Relaxed point defects in PbCaMgTe3 (C2/m)

Each is one defect in a periodic cell, named by the atoms that it adds and removes. Nearby atoms may have rearranged, and its site needn't be the most stable one. Unless it was free, the lattice is the bulk crystal's, which may come from another functional.

One interstitial H atom (Ca8HMg8Pb8Te24, atomic moments summing to 0.5 μB), loosely relaxed in r2SCAN:
49
Lattice="6.418 -6.6743 -7.2969 6.418 6.6743 -7.2969 9.0085 -6.6743 7.3239" pbc="T T T"
Mg 15.374 -2.385 -10.95
Ca 11.542 -0.035 -10.932
Te 9.017 -4.406 -9.253
Te 8.833 -0.011 -9.294
Te 16.743 -4.412 -9.226
Te 12.879 -2.308 -9.24
Ca 17.98 -6.661 -7.25
Pb 14.107 -4.501 -7.274
Pb 10.262 -2.211 -7.308
Ca 14.098 -0.024 -7.268
Pb 10.251 2.175 -7.316
Te 7.586 -2.229 -5.386
Te 7.794 -6.782 -5.334
Te 15.534 -6.7 -5.287
Te 11.473 -4.407 -5.331
Te 19.22 -4.429 -5.283
Te 15.355 -2.308 -5.325
Te 11.66 -0.027 -5.288
Te 7.605 2.254 -5.35
Ca 12.832 -6.706 -3.654
Mg 8.946 -4.05 -3.674
Mg 16.678 -8.948 -3.622
Mg 16.679 -4.439 -3.624
Mg 5.094 -2.276 -3.626
Mg 12.842 -2.279 -3.649
Ca 8.963 0.016 -3.636
Mg 5.112 2.233 -3.643
H 9.066 -5.941 -3.496
Te 10.136 -6.78 -1.963
Te 14.134 -4.433 -1.964
Te 2.587 -2.307 -1.963
Te 6.268 -0.013 -1.977
Te 13.974 -0.017 -1.978
Te 14.173 -8.981 -1.938
Te 6.458 -4.41 -1.942
Te 10.34 -2.249 -1.919
Pb 15.39 -11.195 0.026
Pb 11.553 -8.864 0.022
Ca 15.379 -6.654 -0.014
Pb 11.558 -4.508 0.01
Pb 7.671 -2.213 0.025
Pb 15.393 -2.185 0.036
Ca 3.823 -0.021 -0.006
Te 12.971 -6.704 2.029
Te 8.917 -4.409 1.975
Te 5.058 -2.308 1.963
Te 12.769 -2.312 1.981
Ca 10.263 -6.688 3.674
Mg 6.405 -4.437 3.661

One interstitial H atom (Ca16HMg16Pb16Te48, charge +1), relaxed in r2SCAN:
97
Lattice="15.4266 0 0.027 -2.5614 13.3486 7.3037 -2.5614 -13.3486 7.3037" pbc="T T T"
Ca 11.568 -0.002 0.022
Te 5.055 -2.287 1.979
Te 12.81 -2.298 1.972
Te 1.42 -0.011 2.004
Te 9.137 -0.001 2.015
Te 5.054 2.285 1.98
Te 12.81 2.294 1.971
H 2.466 0.006 3.49
Ca 10.286 -6.665 3.669
Mg 6.433 -4.414 3.666
Mg 14.14 -4.418 3.676
Mg 2.599 -2.504 3.697
Mg 10.288 -2.255 3.674
Ca 6.443 -0.001 3.655
Ca 14.103 -0.001 3.699
Mg 10.287 2.253 3.671
Mg 2.615 2.503 3.719
Mg 6.436 4.413 3.664
Mg 14.142 4.413 3.675
Ca 10.284 6.661 3.665
Te -0.132 -6.679 5.303
Te 7.586 -6.681 5.323
Te 0.089 -2.29 5.327
Te 3.7 0.006 5.272
Te 11.43 -0.001 5.332
Te 0.089 2.288 5.327
Te -0.132 6.678 5.302
Te 7.586 6.681 5.322
Te 3.915 -8.98 5.37
Te 11.629 -8.979 5.376
Te 3.942 -4.439 5.398
Te 11.628 -4.377 5.374
Te 7.763 -2.296 5.367
Te 7.765 2.295 5.366
Te 3.948 4.445 5.403
Te 11.628 4.373 5.369
Te 3.915 8.978 5.371
Te 11.627 8.974 5.371
Pb 5.152 -11.185 7.311
Pb 12.829 -11.079 7.282
Pb 8.988 -8.852 7.328
Pb 1.302 -8.849 7.302
Ca 5.162 -6.706 7.333
Ca 12.863 -6.649 7.324
Pb 1.286 -4.502 7.317
Pb 9.015 -4.499 7.315
Pb 5.166 -2.216 7.338
Pb 12.862 -2.17 7.334
Ca 1.283 -0.001 7.314
Ca 9.004 -0.001 7.319
Pb -2.563 2.167 7.306
Pb 5.168 2.215 7.339
Pb 1.286 4.501 7.319
Pb 9.015 4.496 7.315
Ca 12.86 6.641 7.32
Ca 5.163 6.708 7.337
Pb 1.302 8.846 7.301
Pb 8.988 8.848 7.329
Pb 12.825 11.072 7.279
Pb 5.152 11.182 7.312
Te -1.335 -8.935 9.241
Te -1.323 -4.372 9.249
Te -1.322 4.368 9.247
Te -1.342 8.923 9.235
Te 6.386 -8.98 9.272
Te 2.721 -6.674 9.315
Te 10.429 -6.674 9.32
Te 6.388 -4.367 9.268
Te 2.528 -2.294 9.259
Te 10.255 -2.296 9.266
Te -1.141 -0.002 9.303
Te 6.569 -0.001 9.312
Te 2.529 2.292 9.26
Te 10.255 2.294 9.267
Te 6.39 4.367 9.271
Te 2.721 6.671 9.317
Te 10.428 6.669 9.321
Te 6.387 8.979 9.278
Mg -3.834 -4.415 10.942
Mg -3.834 4.412 10.944
Ca 0.015 -6.65 10.963
Mg 3.866 -4.411 10.97
Mg 0.015 -2.261 10.959
Mg 7.723 -2.242 10.969
Ca -3.842 -0.002 10.952
Ca 3.868 -0.002 10.967
Mg 7.724 2.24 10.97
Mg 0.015 2.259 10.958
Mg 3.866 4.409 10.972
Ca 0.014 6.648 10.962
Te 1.171 -0.001 12.612
Te 8.88 -0.001 12.632
Te -2.502 -2.296 12.661
Te 5.198 -2.294 12.681
Te -2.501 2.292 12.661
Te 5.197 2.29 12.682
Ca -1.237 -0.001 14.585

One interstitial H atom (Ca16HMg16Pb16Te48, charge -1), relaxed in r2SCAN:
97
Lattice="15.4266 0 0.027 -2.5614 13.3486 7.3037 -2.5614 -13.3486 7.3037" pbc="T T T"
Ca 4.172 -0.003 0.17
H 6.404 -0.015 0.953
Te 12.85 -2.3 1.991
Te 1.495 -0.002 1.984
Te 12.849 2.295 1.994
Te 4.987 -2.507 2.108
Te 9.344 -0.002 2.114
Te 4.995 2.498 2.1
Ca 6.445 -0.002 3.385
Ca 2.587 -6.709 3.706
Ca 10.274 -6.668 3.675
Mg 6.462 -4.474 3.726
Mg 14.144 -4.433 3.673
Mg 2.527 -2.287 3.721
Mg 10.33 -2.303 3.709
Ca -1.232 -0.002 3.651
Mg 2.53 2.284 3.718
Mg 10.329 2.3 3.71
Mg 14.144 4.43 3.674
Mg 6.459 4.47 3.726
Ca 2.587 6.708 3.707
Ca 10.275 6.668 3.675
Te -0.151 -6.657 5.314
Te 7.763 -2.258 5.343
Te 3.776 0.001 5.3
Te 7.762 2.256 5.343
Te -0.151 6.656 5.314
Te 3.927 -9.018 5.422
Te 11.631 -8.972 5.387
Te 7.589 -6.694 5.362
Te 3.903 -4.432 5.439
Te 11.629 -4.397 5.392
Te 0.057 -2.298 5.376
Te 11.495 0 5.365
Te 0.057 2.296 5.375
Te 3.904 4.43 5.436
Te 11.628 4.395 5.39
Te 7.59 6.693 5.361
Te 3.926 9.018 5.422
Te 11.631 8.971 5.388
Pb -2.511 -11.164 7.322
Pb 1.283 -8.807 7.315
Ca 12.847 -6.681 7.347
Pb 1.308 -4.5 7.337
Pb 8.993 -4.465 7.333
Pb 5.163 -2.179 7.3
Ca 1.323 -0.001 7.298
Ca 9.018 -0.001 7.309
Pb 5.163 2.178 7.3
Pb 1.308 4.497 7.337
Pb 8.992 4.464 7.334
Ca 12.846 6.68 7.346
Pb 1.287 8.805 7.312
Pb -2.511 11.16 7.323
Pb 8.999 -8.886 7.356
Ca 5.151 -6.715 7.359
Pb 12.848 -2.171 7.357
Pb 12.849 2.169 7.356
Ca 5.151 6.716 7.358
Pb 8.995 8.885 7.354
Pb 4.976 -11.424 7.459
Pb 4.954 11.454 7.476
Te 6.381 -9.008 9.27
Te -1.332 -8.931 9.279
Te 10.41 -6.654 9.327
Te -1.341 -4.394 9.279
Te 6.388 -4.381 9.284
Te 2.543 -2.291 9.251
Te 10.248 -2.282 9.299
Te -1.15 -0.002 9.264
Te 6.602 -0.001 9.31
Te 2.543 2.288 9.251
Te 10.247 2.28 9.299
Te -1.338 4.391 9.277
Te 6.389 4.378 9.285
Te 10.409 6.647 9.328
Te -1.331 8.928 9.28
Te 6.381 9.007 9.27
Te 2.72 -6.636 9.353
Te 2.721 6.63 9.355
Mg 0.015 -2.301 10.94
Ca 3.913 -0.002 10.945
Mg 0.012 2.3 10.938
Mg -3.839 -4.393 10.992
Mg 3.866 -4.377 11.01
Mg 7.691 -2.26 11.022
Ca -3.806 0 10.982
Mg 7.694 2.259 11.02
Mg -3.839 4.391 10.99
Mg 3.867 4.374 11.008
Te 1.148 0.003 12.415
Te 8.923 0.001 12.645
Te -2.454 -2.274 12.709
Te 5.189 -2.272 12.709
Te -2.457 2.276 12.709
Te 5.187 2.27 12.713
Ca 6.504 -0.003 14.614
